Relaxed structures: Pmc21 InGaN2(100) [wurtzite (11-20)] on I4/mcm AgAuF4(100)

2 cells of InGaN2(100) on 1 of AgAuF4(100), with [010] along [010]; the film is strained by −0.9% and −3.9% in the plane and +2.2% along its normal. The learned potential PET-MAD placed the film on the substrate, for up to three pairs of terminations. DFT then relaxed up to 6 Å on each side of the interface, with the rest of the substrate held and the rest of the film rigid, and the same atoms of each slab alone.

The strained slab of Pmc21 InGaN2(100) [wurtzite (11-20)] alone (28 Ga, 28 In and 56 N atoms), relaxed in r2SCAN+rVV10:
112
Lattice="5.6233 0 0 0 10.8029 0 0 0 35.84" pbc="T T F"
N 0.555 2.143 6.791
N 2.309 4.844 6.79
N 0.555 7.544 6.791
N 2.309 10.245 6.79
Ga 0.733 0.349 7.124
Ga 2.131 3.05 7.124
Ga 0.733 5.75 7.124
Ga 2.131 8.451 7.124
In 3.289 0.228 8.505
In 5.199 2.929 8.506
In 3.289 5.629 8.505
In 5.199 8.33 8.506
N 3.162 2.373 8.614
N 5.325 5.075 8.614
N 3.162 7.775 8.614
N 5.325 10.476 8.614
Ga 0.534 0.254 10.308
N 0.571 2.183 10.263
Ga 2.33 2.952 10.309
N 2.292 4.882 10.261
Ga 0.534 5.655 10.308
N 0.571 7.584 10.263
Ga 2.33 8.354 10.309
N 2.292 10.283 10.261
In 3.251 0.241 11.985
N 3.176 2.395 11.986
In 5.237 2.951 11.987
N 5.311 5.101 11.985
In 3.251 5.643 11.985
N 3.176 7.796 11.986
In 5.237 8.352 11.987
N 5.311 10.503 11.985
Ga 0.516 0.247 13.693
N 0.595 2.171 13.694
Ga 2.353 2.94 13.693
N 2.272 4.869 13.693
Ga 0.516 5.649 13.693
N 0.595 7.573 13.694
Ga 2.353 8.342 13.693
N 2.272 10.271 13.693
In 3.251 0.241 15.4
N 3.176 2.395 15.401
In 5.237 2.951 15.402
N 5.311 5.101 15.4
In 3.251 5.643 15.4
N 3.176 7.796 15.401
In 5.237 8.352 15.402
N 5.311 10.503 15.4
Ga 0.516 0.247 17.108
N 0.595 2.171 17.11
Ga 2.353 2.94 17.108
N 2.272 4.869 17.108
Ga 0.516 5.649 17.108
N 0.595 7.573 17.11
Ga 2.353 8.342 17.108
N 2.272 10.271 17.108
In 3.251 0.241 18.816
N 3.176 2.395 18.816
In 5.237 2.951 18.818
N 5.311 5.101 18.815
In 3.251 5.643 18.816
N 3.176 7.796 18.816
In 5.237 8.352 18.818
N 5.311 10.503 18.815
Ga 0.516 0.247 20.523
N 0.595 2.171 20.525
Ga 2.353 2.94 20.524
N 2.272 4.869 20.523
Ga 0.516 5.649 20.523
N 0.595 7.573 20.525
Ga 2.353 8.342 20.524
N 2.272 10.271 20.523
In 3.251 0.241 22.231
N 3.176 2.395 22.232
In 5.237 2.951 22.233
N 5.311 5.101 22.231
In 3.251 5.643 22.231
N 3.176 7.796 22.232
In 5.237 8.352 22.233
N 5.311 10.503 22.231
Ga 0.516 0.247 23.939
N 0.595 2.171 23.941
Ga 2.353 2.94 23.939
N 2.272 4.869 23.939
Ga 0.516 5.649 23.939
N 0.595 7.573 23.941
Ga 2.353 8.342 23.939
N 2.272 10.271 23.939
In 3.252 0.243 25.639
N 3.178 2.398 25.635
In 5.242 2.946 25.644
N 5.316 5.1 25.634
In 3.252 5.644 25.639
N 3.178 7.8 25.635
In 5.242 8.347 25.644
N 5.316 10.502 25.634
Ga 0.506 0.234 27.361
N 0.605 2.164 27.373
Ga 2.365 2.934 27.363
N 2.266 4.865 27.37
Ga 0.506 5.635 27.361
N 0.605 7.565 27.373
Ga 2.365 8.336 27.363
N 2.266 10.266 27.37
In 3.356 0.351 28.947
In 3.356 5.753 28.947
N 3.154 2.405 29.05
In 5.141 3.05 28.952
N 5.34 5.103 29.045
N 3.154 7.807 29.05
In 5.141 8.452 28.952
N 5.34 10.505 29.045

The interface (16 Ag, 16 Au, 64 F, 28 Ga, 28 In and 56 N atoms), relaxed in r2SCAN+rVV10:
208
Lattice="5.6233 0 0 0 10.8029 0 0 0 60.48" pbc="T T F"
F 4.431 1.355 7.672
F 1.191 4.026 7.675
F 1.2 6.756 7.671
F 4.446 9.42 7.675
Ag 2.811 2.695 8.645
Au 0.156 5.396 8.565
Au 5.474 10.796 8.564
Ag 2.811 8.097 8.653
F 0.91 1.361 9.472
F 4.703 4.039 9.474
F 4.717 6.763 9.473
F 0.927 9.444 9.478
F 3.752 1.381 10.526
F 1.873 4.013 10.527
F 1.869 6.78 10.528
F 3.756 9.418 10.531
Ag 5.623 2.698 11.438
Ag 0.002 8.1 11.436
Au 2.776 0 11.494
Au 2.847 5.399 11.493
F 1.805 1.383 12.461
F 3.823 4.02 12.462
F 3.82 6.782 12.46
F 1.8 9.424 12.464
F 4.64 1.384 13.363
F 0.983 4.018 13.363
F 0.983 6.785 13.363
F 4.64 9.419 13.363
Au 0 0 14.346
Ag 2.812 2.701 14.346
Au 0 5.401 14.346
Ag 2.812 8.102 14.346
F 0.983 1.384 15.329
F 4.64 4.018 15.329
F 4.64 6.785 15.329
F 0.983 9.419 15.329
F 3.795 1.384 16.174
F 1.828 4.018 16.174
F 1.828 6.785 16.174
F 3.795 9.419 16.174
Au 2.812 0 17.157
Ag 0 2.701 17.157
Au 2.812 5.401 17.157
Ag 0 8.102 17.157
F 1.828 1.384 18.141
F 3.795 4.018 18.141
F 3.795 6.785 18.141
F 1.828 9.419 18.141
F 4.64 1.384 18.986
F 0.983 4.018 18.986
F 0.983 6.785 18.986
F 4.64 9.419 18.986
Au 0 0 19.969
Ag 2.812 2.701 19.969
Au 0 5.401 19.969
Ag 2.812 8.102 19.969
F 0.983 1.384 20.952
F 4.64 4.018 20.952
F 4.64 6.785 20.952
F 0.983 9.419 20.952
F 3.795 1.384 21.797
F 1.828 4.018 21.797
F 1.828 6.785 21.797
F 3.795 9.419 21.797
Au 2.812 0 22.781
Ag 0 2.701 22.781
Au 2.812 5.401 22.781
Ag 0 8.102 22.781
F 1.828 1.384 23.764
F 3.795 4.018 23.764
F 3.795 6.785 23.764
F 1.828 9.419 23.764
F 4.702 9.505 24.473
F 4.592 1.436 24.575
F 1.048 4.021 24.592
F 0.972 6.823 24.684
Au 0.022 0.067 25.494
Au 0.009 5.359 25.572
Ag 2.805 2.712 25.735
Ag 2.738 8.033 25.757
F 1.084 9.546 26.404
F 4.832 3.843 26.522
F 4.56 6.697 26.471
F 0.943 1.431 26.556
F 2.461 5.002 26.744
F 3.978 9.176 27.101
F 3.922 1.04 27.241
Ag 5.288 2.561 28.436
F 0.381 5.78 28.369
F 1.514 8.241 28.44
F 2.195 2.335 28.744
Au 2.215 5.176 28.71
Ag 4.969 8.857 28.866
Au 3.201 0.254 28.97
F 3.993 4.452 29.248
F 3.62 7.044 29.456
In 5.288 5.937 30.434
In 2.126 8.352 30.415
In 0.001 0.244 30.522
N 2.114 10.514 30.604
N 5.518 2.335 30.685
In 1.849 3.043 30.667
N 1.721 5.187 30.691
N 0.049 8.042 30.761
Ga 4.661 3.048 32.236
N 4.524 4.984 32.188
Ga 2.869 0.344 32.303
N 2.916 2.267 32.281
Ga 2.774 5.772 32.273
N 2.963 7.685 32.256
N 4.624 10.401 32.29
Ga 4.713 8.489 32.355
In 5.522 5.743 33.92
In 1.94 8.458 33.943
In 5.583 0.404 33.983
N 5.489 2.55 33.979
In 1.931 3.081 33.976
N 1.974 5.228 33.976
N 5.515 7.894 34.024
N 2.008 10.612 33.981
Ga 2.827 0.381 35.674
N 2.905 2.306 35.675
Ga 4.664 3.075 35.674
N 4.583 5.004 35.674
Ga 2.827 5.783 35.674
N 2.905 7.707 35.675
Ga 4.664 8.476 35.674
N 4.583 10.405 35.674
In 5.562 0.376 37.381
N 5.487 2.529 37.382
In 1.924 3.085 37.383
N 1.998 5.236 37.381
In 5.562 5.777 37.381
N 5.487 7.931 37.382
In 1.924 8.486 37.383
N 1.998 10.637 37.381
Ga 2.827 0.381 39.089
N 2.905 2.306 39.091
Ga 4.664 3.075 39.089
N 4.583 5.004 39.089
Ga 2.827 5.783 39.089
N 2.905 7.707 39.091
Ga 4.664 8.476 39.089
N 4.583 10.405 39.089
In 5.562 0.376 40.797
N 5.487 2.529 40.797
In 1.924 3.085 40.799
N 1.998 5.236 40.796
In 5.562 5.777 40.797
N 5.487 7.931 40.797
In 1.924 8.486 40.799
N 1.998 10.637 40.796
Ga 2.827 0.381 42.505
N 2.905 2.306 42.506
Ga 4.664 3.075 42.505
N 4.583 5.004 42.504
Ga 2.827 5.783 42.505
N 2.905 7.707 42.506
Ga 4.664 8.476 42.505
N 4.583 10.405 42.504
In 5.562 0.376 44.212
N 5.487 2.529 44.213
In 1.924 3.085 44.214
N 1.998 5.236 44.212
In 5.562 5.777 44.212
N 5.487 7.931 44.213
In 1.924 8.486 44.214
N 1.998 10.637 44.212
Ga 2.827 0.381 45.92
N 2.905 2.306 45.922
Ga 4.664 3.075 45.92
N 4.583 5.004 45.92
Ga 2.827 5.783 45.92
N 2.905 7.707 45.922
Ga 4.664 8.476 45.92
N 4.583 10.405 45.92
In 5.562 0.376 47.627
N 5.487 2.529 47.628
In 1.924 3.085 47.63
N 1.998 5.236 47.627
In 5.562 5.777 47.627
N 5.487 7.931 47.628
In 1.924 8.486 47.63
N 1.998 10.637 47.627
Ga 2.842 0.384 49.302
Ga 4.644 3.084 49.303
Ga 2.842 5.786 49.302
Ga 4.644 8.485 49.303
N 2.883 2.313 49.352
N 4.601 5.013 49.352
N 2.883 7.714 49.352
N 4.601 10.415 49.352
N 5.472 2.509 51.002
N 2.013 5.209 51.002
N 5.472 7.91 51.002
N 2.013 10.61 51.002
In 5.599 0.357 51.105
In 1.887 3.057 51.107
In 5.599 5.758 51.105
In 1.887 8.458 51.107
Ga 3.045 0.468 52.489
Ga 4.443 3.17 52.49
Ga 3.045 5.87 52.489
Ga 4.443 8.571 52.49
N 2.864 2.263 52.824
N 4.623 4.965 52.822
N 2.864 7.664 52.824
N 4.623 10.367 52.822

The strained slab of Pmc21 InGaN2(100) [wurtzite (11-20)] alone (28 Ga, 28 In and 56 N atoms), relaxed in r2SCAN+rVV10:
112
Lattice="5.6233 0 0 0 10.8029 0 0 0 35.84" pbc="T T F"
N 5.511 2.548 6.801
N 2.043 5.249 6.801
N 5.511 7.949 6.801
N 2.043 10.65 6.801
In 0.05 0.482 6.865
In 1.881 3.183 6.866
In 0.05 5.884 6.865
In 1.881 8.585 6.866
Ga 2.843 0.375 8.48
N 2.951 2.304 8.463
Ga 4.71 3.076 8.48
N 4.603 5.005 8.463
Ga 2.843 5.777 8.48
N 2.951 7.706 8.463
Ga 4.71 8.477 8.48
N 4.603 10.406 8.463
In 5.588 0.384 10.192
N 5.523 2.536 10.211
In 1.965 3.086 10.192
N 2.03 5.239 10.21
In 5.588 5.785 10.192
N 5.523 7.938 10.211
In 1.965 8.488 10.192
N 2.03 10.64 10.21
Ga 2.858 0.39 11.899
N 2.937 2.314 11.901
Ga 4.695 3.083 11.9
N 4.614 5.012 11.899
Ga 2.858 5.791 11.899
N 2.937 7.716 11.901
Ga 4.695 8.485 11.9
N 4.614 10.413 11.899
In 5.593 0.384 13.607
N 5.518 2.538 13.608
In 1.955 3.093 13.609
N 2.029 5.244 13.607
In 5.593 5.786 13.607
N 5.518 7.939 13.608
In 1.955 8.495 13.609
N 2.029 10.646 13.607
Ga 2.858 0.39 15.315
N 2.937 2.314 15.317
Ga 4.695 3.083 15.315
N 4.614 5.012 15.315
Ga 2.858 5.791 15.315
N 2.937 7.716 15.317
Ga 4.695 8.485 15.315
N 4.614 10.413 15.315
In 5.593 0.384 17.022
N 5.518 2.538 17.023
In 1.955 3.093 17.025
N 2.029 5.244 17.022
In 5.593 5.786 17.022
N 5.518 7.939 17.023
In 1.955 8.495 17.025
N 2.029 10.646 17.022
Ga 2.858 0.39 18.73
N 2.937 2.314 18.732
Ga 4.695 3.083 18.731
N 4.614 5.012 18.73
Ga 2.858 5.791 18.73
N 2.937 7.716 18.732
Ga 4.695 8.485 18.731
N 4.614 10.413 18.73
In 5.593 0.384 20.438
N 5.518 2.538 20.439
In 1.955 3.093 20.44
N 2.029 5.244 20.438
In 5.593 5.786 20.438
N 5.518 7.939 20.439
In 1.955 8.495 20.44
N 2.029 10.646 20.438
Ga 2.858 0.39 22.146
N 2.937 2.314 22.148
Ga 4.695 3.083 22.146
N 4.614 5.012 22.146
Ga 2.858 5.791 22.146
N 2.937 7.716 22.148
Ga 4.695 8.485 22.146
N 4.614 10.413 22.146
In 5.593 0.384 23.853
N 5.518 2.538 23.854
In 1.955 3.093 23.855
N 2.029 5.244 23.853
In 5.593 5.786 23.853
N 5.518 7.939 23.854
In 1.955 8.495 23.855
N 2.029 10.646 23.853
Ga 2.873 0.393 25.528
Ga 4.675 3.092 25.528
Ga 2.873 5.794 25.528
Ga 4.675 8.493 25.528
N 2.914 2.321 25.578
N 4.632 5.021 25.578
N 2.914 7.722 25.578
N 4.632 10.423 25.578
N 5.503 2.517 27.228
N 2.044 5.217 27.228
N 5.503 7.919 27.228
N 2.044 10.618 27.228
In 0.007 0.365 27.331
In 1.918 3.065 27.333
In 0.007 5.766 27.331
In 1.918 8.467 27.333
Ga 3.076 0.476 28.715
Ga 4.474 3.178 28.716
Ga 3.076 5.878 28.715
Ga 4.474 8.58 28.716
N 2.895 2.271 29.05
N 4.654 4.974 29.048
N 2.895 7.673 29.05
N 4.654 10.375 29.048
